Relaxed structures from a DFT study of Si on As's site at the As core of the 30° Shockley partial in GaAs (F-43m)

They can include metastable forms and reference structures, such as a clean host or a free molecule. Learned potentials proposed many of the starting structures, and made any amorphous part.

The defect in the dipole's cell (As287Ga288Si, charge +1), relaxed in r2SCAN:
576
Lattice="21.4436 -19.6645 0.9696 20.3312 19.6645 -0.8532 0 0 16.0337" pbc="T T T"
As 12.493 9.409 -0.363
Ga 28.723 10.229 -0.289
As 17.191 6.132 -0.188
As 24.149 6.123 -0.156
Ga 19.509 6.939 -0.156
Ga 26.456 6.938 -0.207
As 19.485 9.395 -0.17
As 26.425 9.389 -0.214
Ga 14.826 10.214 -0.238
Ga 21.802 10.207 -0.165
As 14.854 12.676 -0.209
Ga 24.116 13.482 -0.159
Ga 17.249 3.677 -0.12
Ga 24.216 3.67 -0.099
As 21.805 12.664 -0.13
Ga 17.184 13.486 -0.139
As 17.253 15.945 -0.05
As 24.146 15.937 -0.082
Ga 22.023 0.398 0.046
Ga 19.583 16.777 -0.028
As 12.954 -0.451 0.125
Ga 15.195 0.404 0.057
Ga 26.863 -2.859 0.238
Ga 12.97 -2.906 0.29
As 29.296 -6.936 0.401
As 31.643 -3.587 0.394
Ga 10.733 -6.295 0.471
Ga 31.624 -6.07 0.494
As 10.746 -3.898 0.46
As 8.393 -7.004 0.589
Ga 6.112 -2.885 0.701
As 6.145 -0.413 0.838
Ga 33.998 -2.811 0.858
Ga 3.913 0.44 0.966
As 41.225 -0.422 1.099
Ga 38.936 0.412 1.164
As 4.224 2.885 1.203
As 34.164 -0.37 1.287
Ga 6.589 3.69 1.263
As 6.638 6.149 1.372
Ga 34.491 3.746 1.506
As 34.53 6.188 1.54
Ga 8.985 6.93 1.553
Ga 11.328 10.253 1.615
As 9.57 -0.618 1.714
As 11.419 2.798 1.671
As 32.192 2.991 1.677
As 13.684 6.127 1.717
Ga 29.909 6.997 1.672
As 29.892 9.435 1.692
Ga 13.729 3.666 1.791
As 27.622 6.134 1.788
Ga 16.01 6.941 1.801
Ga 22.988 6.936 1.849
As 15.997 9.401 1.78
As 22.96 9.391 1.836
Ga 18.321 10.211 1.831
Ga 25.27 10.206 1.798
As 25.265 12.657 1.827
As 18.428 2.856 1.908
As 25.382 2.855 1.91
Ga 20.74 3.669 1.918
Ga 27.68 3.678 1.85
As 20.676 6.124 1.857
As 18.338 12.67 1.868
Ga 20.658 13.487 1.884
Ga 23.03 16.776 1.947
As 23.219 -0.419 2.048
As 30.044 -0.41 1.953
Ga 25.52 0.402 2.009
As 20.712 15.945 1.971
As 16.275 -0.416 2.114
Ga 11.744 0.373 2.072
Ga 18.571 0.405 2.071
As 18.732 -16.789 2.21
Ga 21.045 -15.957 2.173
As 21.043 -3.684 2.191
Ga 16.403 -2.869 2.219
Ga 23.357 -2.872 2.193
As 21.111 -13.502 2.254
Ga 16.501 -12.669 2.314
Ga 23.433 -12.684 2.262
As 16.505 -10.219 2.338
As 23.454 -10.226 2.292
Ga 18.814 -9.405 2.293
Ga 25.779 -9.414 2.334
As 18.791 -6.952 2.276
As 25.77 -6.956 2.307
Ga 21.103 -6.139 2.259
As 14.111 -3.703 2.305
As 28.053 -3.679 2.285
Ga 30.374 -2.823 2.321
Ga 14.154 -6.155 2.354
Ga 28.096 -6.136 2.379
Ga 9.566 -2.982 2.393
Ga 32.17 0.652 2.383
As 30.45 -10.257 2.483
Ga 11.878 -9.441 2.469
As 11.862 -7.002 2.494
As 32.793 -6.934 2.534
Ga 7.237 -6.188 2.606
As 7.257 -3.746 2.657
Ga 7.52 0.398 2.729
Ga 35.133 -6.152 2.753
As 35.191 -3.692 2.842
Ga 37.545 -2.892 2.93
As 2.833 -0.423 2.972
Ga 0.552 0.421 3.037
As 37.791 -0.437 3.15
Ga 35.506 0.365 3.254
As 7.794 2.821 3.257
As 35.619 2.854 3.464
Ga 10.167 3.581 3.596
As 10.163 6.07 3.591
Ga 33.382 6.988 3.564
As 12.493 9.404 3.646
Ga 31.086 3.846 3.691
As 31.052 6.26 3.68
Ga 12.489 6.927 3.695
Ga 28.737 10.228 3.715
As 14.921 2.851 3.84
As 28.842 2.859 3.842
As 17.185 6.124 3.822
Ga 26.463 6.949 3.798
As 19.487 9.394 3.838
As 26.431 9.401 3.792
Ga 14.823 10.217 3.772
Ga 21.804 10.21 3.843
As 14.845 12.682 3.802
Ga 24.132 13.49 3.848
As 21.915 2.854 3.932
Ga 17.245 3.668 3.892
Ga 24.218 3.671 3.908
As 24.157 6.126 3.85
Ga 19.506 6.937 3.854
As 21.817 12.669 3.877
Ga 17.176 13.486 3.874
As 24.185 15.95 3.922
Ga 22.06 0.401 4.043
Ga 28.915 0.378 3.979
As 17.235 15.945 3.97
Ga 19.562 16.774 3.986
As 19.766 -0.417 4.065
As 26.628 -0.422 4.057
Ga 15.051 0.405 4.089
As 22.187 -16.782 4.174
Ga 17.579 -15.963 4.229
Ga 24.519 -15.952 4.18
As 17.577 -3.69 4.218
As 24.532 -3.69 4.221
Ga 19.878 -2.87 4.187
As 12.733 -0.437 4.196
As 17.644 -13.505 4.303
As 24.588 -13.496 4.271
Ga 19.954 -12.683 4.266
Ga 26.922 -12.682 4.333
As 19.97 -10.226 4.295
Ga 22.287 -9.411 4.292
As 15.329 -6.964 4.342
As 22.269 -6.955 4.273
Ga 17.632 -6.142 4.282
Ga 24.59 -6.145 4.297
Ga 12.938 -2.885 4.3
Ga 26.851 -2.867 4.254
As 13.052 -10.243 4.44
As 26.953 -10.22 4.353
Ga 15.351 -9.412 4.354
As 29.3 -6.933 4.409
As 31.66 -3.584 4.399
Ga 29.288 -9.407 4.46
Ga 10.673 -6.136 4.484
Ga 31.63 -6.068 4.5
As 10.633 -3.662 4.491
As 8.384 -6.99 4.597
Ga 6.177 -2.897 4.708
As 6.42 -0.433 4.806
Ga 34.039 -2.848 4.852
Ga 4.098 0.416 4.934
Ga 32.254 0.647 4.866
As 41.153 -0.424 5.129
Ga 38.865 0.415 5.207
As 4.252 2.874 5.201
As 34.379 -0.435 5.282
Ga 6.604 3.675 5.255
As 6.649 6.138 5.366
Ga 34.512 3.751 5.484
As 34.539 6.189 5.548
As 32.229 2.972 5.642
Ga 8.989 6.927 5.556
Ga 11.327 10.253 5.623
As 11.381 2.783 5.709
As 13.673 6.111 5.731
Ga 29.904 7.006 5.71
As 29.89 9.442 5.712
Ga 13.717 3.645 5.811
Ga 27.672 3.684 5.829
As 27.617 6.139 5.797
Ga 16.003 6.932 5.81
As 15.994 9.394 5.786
As 22.958 9.389 5.844
Ga 18.32 10.206 5.838
Ga 25.268 10.199 5.808
As 25.258 12.65 5.842
As 30.242 -0.354 5.949
As 18.434 2.856 5.914
As 25.375 2.856 5.919
Ga 20.745 3.67 5.925
As 20.678 6.124 5.864
Ga 22.99 6.935 5.854
As 18.341 12.665 5.872
Ga 20.661 13.486 5.888
Ga 23.037 16.781 5.942
Ga 18.591 0.406 6.043
Ga 25.484 0.401 6.048
As 20.72 15.944 5.968
As 16.301 -0.422 6.063
As 23.193 -0.422 6.076
As 18.718 -16.787 6.223
Ga 21.035 -15.954 6.185
As 21.041 -3.686 6.206
Ga 16.409 -2.874 6.211
Ga 23.353 -2.874 6.205
As 21.106 -13.499 6.265
Ga 16.507 -12.666 6.321
Ga 23.427 -12.677 6.272
As 23.454 -10.219 6.3
Ga 18.816 -9.405 6.305
Ga 25.782 -9.406 6.345
As 18.79 -6.952 6.29
As 25.778 -6.946 6.316
Ga 14.162 -6.162 6.347
Ga 21.102 -6.14 6.272
As 14.118 -3.71 6.285
As 28.077 -3.659 6.289
Ga 30.403 -2.787 6.32
Ga 11.627 0.38 6.269
As 16.508 -10.217 6.351
Ga 11.879 -9.443 6.442
As 11.865 -7.003 6.434
Ga 28.107 -6.122 6.385
As 30.451 -10.259 6.489
As 32.789 -6.934 6.544
Ga 7.231 -6.209 6.627
Ga 9.528 -3.009 6.618
As 7.226 -3.77 6.708
Ga 35.128 -6.151 6.773
As 35.175 -3.69 6.878
As 2.874 -0.415 6.911
Ga 7.352 0.432 6.939
Ga 37.524 -2.881 6.951
Ga 0.585 0.422 6.992
As 37.704 -0.42 7.205
As 9.517 -0.617 7.256
Ga 35.408 0.441 7.342
As 7.759 2.853 7.287
As 35.601 2.899 7.484
Ga 10.151 3.599 7.631
As 10.153 6.081 7.603
Ga 33.375 6.993 7.569
Ga 31.088 3.728 7.678
As 31.071 6.18 7.679
Ga 12.486 6.93 7.706
As 12.492 9.406 7.654
Ga 28.724 10.227 7.728
As 14.944 2.85 7.85
As 28.815 2.884 7.841
As 17.191 6.132 7.829
Ga 26.456 6.938 7.809
As 19.486 9.395 7.847
As 26.426 9.39 7.803
Ga 14.826 10.212 7.779
As 14.854 12.675 7.807
Ga 29.001 0.439 7.913
As 21.911 2.852 7.943
Ga 17.255 3.678 7.897
Ga 24.216 3.67 7.918
As 24.15 6.123 7.861
Ga 19.511 6.94 7.861
Ga 21.802 10.207 7.852
As 21.805 12.664 7.887
Ga 17.184 13.485 7.877
Ga 24.116 13.479 7.859
As 24.14 15.934 7.935
As 26.7 -0.409 8.034
As 17.252 15.944 7.966
Ga 19.582 16.777 7.989
As 19.724 -0.415 8.083
Ga 15.21 0.41 8.073
Ga 22.025 0.398 8.063
As 22.196 -16.782 8.172
Ga 17.579 -15.958 8.245
Ga 24.528 -15.956 8.18
As 17.561 -3.685 8.23
As 24.543 -3.683 8.227
Ga 19.866 -2.868 8.196
As 12.964 -0.457 8.163
As 17.642 -13.501 8.315
As 24.592 -13.499 8.27
Ga 19.954 -12.681 8.277
Ga 26.928 -12.696 8.335
As 19.973 -10.225 8.305
Ga 22.29 -9.409 8.302
As 22.275 -6.952 8.281
Ga 17.621 -6.139 8.292
Ga 24.596 -6.139 8.304
Ga 12.988 -2.918 8.306
Ga 26.863 -2.859 8.255
As 13.031 -10.224 8.446
As 26.954 -10.23 8.359
Ga 15.34 -9.411 8.363
As 15.314 -6.959 8.354
As 29.295 -6.936 8.418
As 31.643 -3.587 8.411
Ga 29.287 -9.411 8.466
Ga 10.733 -6.304 8.485
Ga 31.623 -6.07 8.511
As 10.756 -3.896 8.49
As 8.392 -7.005 8.608
Ga 6.106 -2.899 8.732
Ga 33.997 -2.812 8.875
As 6.144 -0.425 8.871
Ga 3.906 0.442 8.982
As 41.222 -0.423 9.113
Ga 38.933 0.412 9.18
As 4.224 2.885 9.221
As 34.163 -0.37 9.304
Ga 6.591 3.684 9.288
As 6.639 6.144 9.387
Ga 34.491 3.747 9.523
As 34.53 6.188 9.557
Ga 8.985 6.93 9.573
Ga 11.327 10.253 9.632
As 11.423 2.805 9.701
As 32.192 2.991 9.694
As 13.685 6.129 9.736
Ga 29.909 6.997 9.689
As 29.892 9.435 9.709
As 9.581 -0.626 9.787
Ga 13.737 3.669 9.814
As 27.622 6.135 9.805
Ga 16.011 6.942 9.819
As 15.998 9.401 9.797
Ga 18.321 10.211 9.848
Ga 25.27 10.204 9.816
As 25.263 12.656 9.846
As 18.43 2.857 9.925
As 25.382 2.856 9.926
Ga 20.741 3.67 9.935
Ga 27.68 3.679 9.867
As 20.677 6.124 9.874
Ga 22.989 6.936 9.865
As 22.959 9.391 9.853
As 18.338 12.67 9.885
Ga 20.657 13.487 9.901
As 30.044 -0.41 9.971
Ga 25.52 0.402 10.026
As 20.711 15.944 9.988
Ga 23.028 16.775 9.968
As 16.274 -0.414 10.134
As 23.219 -0.419 10.065
Ga 11.767 0.389 10.107
Ga 18.571 0.406 10.086
As 18.732 -16.789 10.227
Ga 21.044 -15.957 10.19
As 21.044 -3.684 10.209
Ga 16.405 -2.868 10.235
Ga 23.357 -2.872 10.21
As 21.111 -13.501 10.271
Ga 16.501 -12.669 10.332
Ga 23.432 -12.684 10.279
As 23.454 -10.226 10.309
Ga 18.814 -9.405 10.31
As 18.792 -6.952 10.293
As 25.77 -6.956 10.324
Ga 21.104 -6.139 10.276
As 14.113 -3.702 10.328
As 28.053 -3.679 10.302
Ga 30.374 -2.823 10.338
As 16.506 -10.219 10.355
Ga 25.779 -9.414 10.351
Ga 14.155 -6.155 10.37
Ga 28.096 -6.136 10.395
Ga 9.566 -3.016 10.432
Ga 32.169 0.652 10.4
As 30.449 -10.257 10.499
Ga 11.879 -9.442 10.482
As 11.864 -7.003 10.51
As 32.793 -6.934 10.55
Ga 7.237 -6.196 10.629
As 7.252 -3.753 10.684
Ga 35.133 -6.153 10.769
Ga 7.488 0.407 10.773
As 35.19 -3.693 10.859
Ga 37.544 -2.892 10.947
As 2.827 -0.423 10.987
Ga 0.547 0.422 11.05
As 37.79 -0.437 11.166
Ga 35.505 0.366 11.271
As 7.802 2.826 11.28
As 35.618 2.854 11.481
Ga 10.182 3.588 11.638
As 10.162 6.075 11.608
Ga 33.381 6.989 11.58
Ga 31.086 3.847 11.708
As 31.052 6.26 11.697
Ga 12.49 6.931 11.715
As 12.493 9.407 11.663
Ga 28.737 10.228 11.733
As 17.186 6.126 11.839
Ga 26.463 6.949 11.814
As 26.431 9.4 11.81
Ga 14.823 10.219 11.789
As 14.845 12.684 11.819
As 14.923 2.854 11.862
As 21.915 2.854 11.95
As 28.842 2.86 11.859
Ga 17.246 3.669 11.909
Ga 24.218 3.67 11.925
As 24.157 6.125 11.867
Ga 19.506 6.937 11.87
As 19.487 9.395 11.855
Ga 21.804 10.21 11.861
As 21.816 12.669 11.894
Ga 17.176 13.487 11.891
Ga 24.13 13.49 11.868
As 24.186 15.949 11.941
Ga 28.915 0.379 11.996
As 17.235 15.946 11.987
Ga 19.562 16.774 12.003
As 19.764 -0.417 12.081
As 26.628 -0.422 12.074
Ga 15.041 0.405 12.107
Ga 22.058 0.401 12.06
As 22.186 -16.782 12.19
Ga 17.579 -15.963 12.246
Ga 24.518 -15.952 12.201
As 17.575 -3.689 12.236
As 24.532 -3.69 12.238
Ga 19.877 -2.87 12.203
As 12.724 -0.423 12.237
As 17.643 -13.505 12.32
As 24.588 -13.496 12.287
Ga 19.954 -12.683 12.283
As 19.969 -10.225 12.312
Ga 22.287 -9.411 12.309
As 22.269 -6.954 12.29
Ga 17.631 -6.141 12.298
Ga 24.59 -6.145 12.314
Ga 12.925 -2.875 12.316
Ga 26.851 -2.867 12.271
Ga 26.923 -12.684 12.35
As 26.953 -10.221 12.368
Ga 15.351 -9.41 12.37
As 15.327 -6.962 12.36
As 29.3 -6.932 12.425
As 31.66 -3.584 12.416
As 13.051 -10.242 12.456
Ga 29.288 -9.407 12.477
Ga 10.675 -6.136 12.499
Ga 31.63 -6.068 12.516
As 10.632 -3.672 12.526
As 8.385 -6.991 12.618
Ga 6.179 -2.894 12.743
As 6.403 -0.431 12.839
Ga 34.039 -2.848 12.869
Ga 4.092 0.416 12.949
Ga 32.254 0.647 12.883
As 41.153 -0.424 13.145
Ga 38.865 0.415 13.224
As 4.251 2.874 13.218
As 34.379 -0.435 13.299
Ga 6.605 3.674 13.283
As 6.649 6.139 13.382
Ga 34.512 3.752 13.502
As 34.538 6.191 13.565
Ga 8.99 6.93 13.575
Ga 11.327 10.255 13.64
As 11.394 2.784 13.723
As 32.229 2.973 13.658
As 13.678 6.119 13.748
Ga 29.904 7.007 13.727
As 29.89 9.443 13.729
Ga 13.711 3.654 13.828
Ga 27.672 3.684 13.846
As 27.617 6.139 13.814
Ga 16.005 6.937 13.827
As 15.996 9.398 13.803
Ga 25.266 10.198 13.825
As 18.433 2.856 13.932
As 25.375 2.855 13.936
Ga 20.743 3.669 13.942
As 20.677 6.123 13.881
Ga 22.989 6.934 13.871
As 22.957 9.387 13.861
Ga 18.321 10.208 13.855
As 25.256 12.646 13.86
As 18.342 12.667 13.889
Ga 20.661 13.487 13.905
As 30.242 -0.354 13.966
As 20.72 15.945 13.985
Ga 23.038 16.782 13.96
As 16.296 -0.42 14.08
As 23.192 -0.422 14.092
Ga 18.586 0.405 14.059
Ga 25.483 0.401 14.064
As 18.718 -16.787 14.24
Ga 21.035 -15.955 14.202
As 21.04 -3.686 14.223
Ga 16.401 -2.873 14.227
Ga 23.352 -2.874 14.222
As 21.106 -13.499 14.281
Ga 16.507 -12.665 14.338
Ga 23.428 -12.677 14.29
As 23.455 -10.22 14.317
Ga 18.815 -9.404 14.322
As 18.789 -6.951 14.307
As 25.778 -6.946 14.332
Ga 21.101 -6.14 14.289
As 14.109 -3.704 14.303
As 28.077 -3.659 14.306
Ga 30.403 -2.787 14.337
Ga 11.511 0.353 14.287
As 16.506 -10.216 14.368
Ga 25.782 -9.406 14.361
Ga 14.158 -6.155 14.363
Ga 28.107 -6.122 14.402
As 30.451 -10.257 14.505
Ga 11.878 -9.441 14.459
As 11.864 -7.003 14.452
As 32.789 -6.932 14.561
Ga 7.226 -6.202 14.645
Ga 9.53 -2.915 14.638
As 7.246 -3.774 14.726
Ga 35.128 -6.15 14.79
As 35.175 -3.689 14.895
As 2.872 -0.414 14.928
Ga 37.524 -2.88 14.969
Ga 0.585 0.421 15.009
Ga 7.432 0.406 14.954
As 37.706 -0.419 15.223
Si 9.52 -0.613 15.268
As 7.75 2.851 15.308
Ga 35.409 0.441 15.359
As 35.601 2.899 15.501
Ga 10.139 3.598 15.63
As 10.155 6.082 15.619
Ga 33.374 6.994 15.587
Ga 31.088 3.728 15.695
As 31.071 6.18 15.696
Ga 12.485 6.933 15.721
Ga 29.001 0.439 15.93
As 14.94 2.848 15.864
As 28.815 2.884 15.857
As 21.91 2.851 15.961
As 19.721 -0.415 16.099
As 26.7 -0.41 16.05
As 22.195 -16.783 16.189
Ga 24.527 -15.956 16.197
As 17.557 -3.684 16.246
As 24.543 -3.683 16.243
Ga 19.863 -2.868 16.213
Ga 17.579 -15.958 16.262
As 17.643 -13.501 16.331
As 24.593 -13.499 16.287
Ga 19.954 -12.682 16.294
As 19.973 -10.225 16.321
Ga 22.29 -9.409 16.319
As 22.275 -6.952 16.298
Ga 17.618 -6.138 16.309
Ga 24.596 -6.14 16.32
Ga 26.929 -12.695 16.351
As 26.954 -10.229 16.375
Ga 15.339 -9.409 16.379
As 15.311 -6.957 16.37
As 13.03 -10.222 16.465
Ga 29.287 -9.411 16.484
